Relaxed crystal structures

Ti6O7 (R-3), relaxed in r2SCAN:
{"group": "R-3", "cell": {"a": 7.903, "c": 7.223}, "sites": [["Ti", "18f", 0.4133, 0.1373, 0.0138], ["O", "18f", 0.425, 0.1485, 0.5064], ["O", "3b", 0, 0, 0.5]]}

Ti13O15 (Pm-3n), relaxed in r2SCAN:
{"group": "Pm-3n", "cell": {"a": 8.271}, "sites": [["Ti", "6d", 0.25, 0.5, 0], ["Ti", "8e", 0.25, 0.25, 0.25], ["Ti", "12f", 0.247, 0, 0], ["O", "6b", 0, 0.5, 0.5], ["O", "24k", 0, 0.2544, 0.2521]]}

Ti6O7 (P3121), relaxed in r2SCAN:
{"group": "P3_121", "cell": {"a": 5.754, "c": 14.458}, "sites": [["Ti", "6c", 0.4927, 0.1725, 0.415], ["Ti", "6c", -0.0071, 0.1661, 0.409], ["Ti", "6c", -0.0155, 0.6648, 0.4156], ["O", "3a", 0.6526, 0, "1/3"], ["O", "6c", 0.1572, 0.5027, 0.3328], ["O", "3b", 0.6896, 0, "5/6"], ["O", "3b", 0.1524, 0, "5/6"], ["O", "6c", 0.8291, 0.325, 0.4998]]}

Ti6O7 (P43212), relaxed in r2SCAN:
{"group": "P4_32_12", "cell": {"a": 8.386, "c": 8.294}, "sites": [["Ti", "8b", 0.1099, 0.368, 0.0004], ["Ti", "8b", 0.1203, 0.8682, 0.0135], ["Ti", "8b", 0.1272, 0.1328, 0.7678], ["O", "4a", 0.3761, 0.3761, 0], ["O", "4a", 0.6172, 0.6172, 0], ["O", "4a", 0.8899, 0.8899, 0], ["O", "8b", 0.1218, 0.3644, 0.2381], ["O", "8b", 0.127, 0.6365, 0.5084]]}

Ti6O7 (Fm-3m), relaxed in r2SCAN:
{"group": "Fm-3m", "cell": {"a": 8.156}, "sites": [["Ti", "24e", 0.2433, 0, 0], ["O", "24d", 0, 0.25, 0.25], ["O", "4b", 0.5, 0.5, 0.5]]}

Ti2O (Fd-3m), relaxed in r2SCAN:
{"group": "Fd-3m", "origin": 2, "cell": {"a": 8.358}, "sites": [["Ti", "32e", 0.2542, 0.2542, 0.2542], ["O", "16c", 0, 0, 0]]}

Ti7O3 (P63), relaxed in PBEsol:
{"group": "P6_3", "cell": {"a": 7.796, "c": 4.71}, "sites": [["Ti", "2b", "1/3", "2/3", 0.25], ["Ti", "6c", 0.7575, 0.8045, 0.2647], ["Ti", "6c", 0.9082, 0.5278, 0.2689], ["O", "6c", 0.4316, 0.1473, 0.0154]]}

Ti4O5 (Im-3m), relaxed in r2SCAN:
{"group": "Im-3m", "cell": {"a": 8.193}, "sites": [["Ti", "12e", 0.2383, 0, 0], ["Ti", "12d", 0.25, 0, 0.5], ["O", "24h", 0, 0.2507, 0.2507], ["O", "6b", 0, 0.5, 0.5]]}
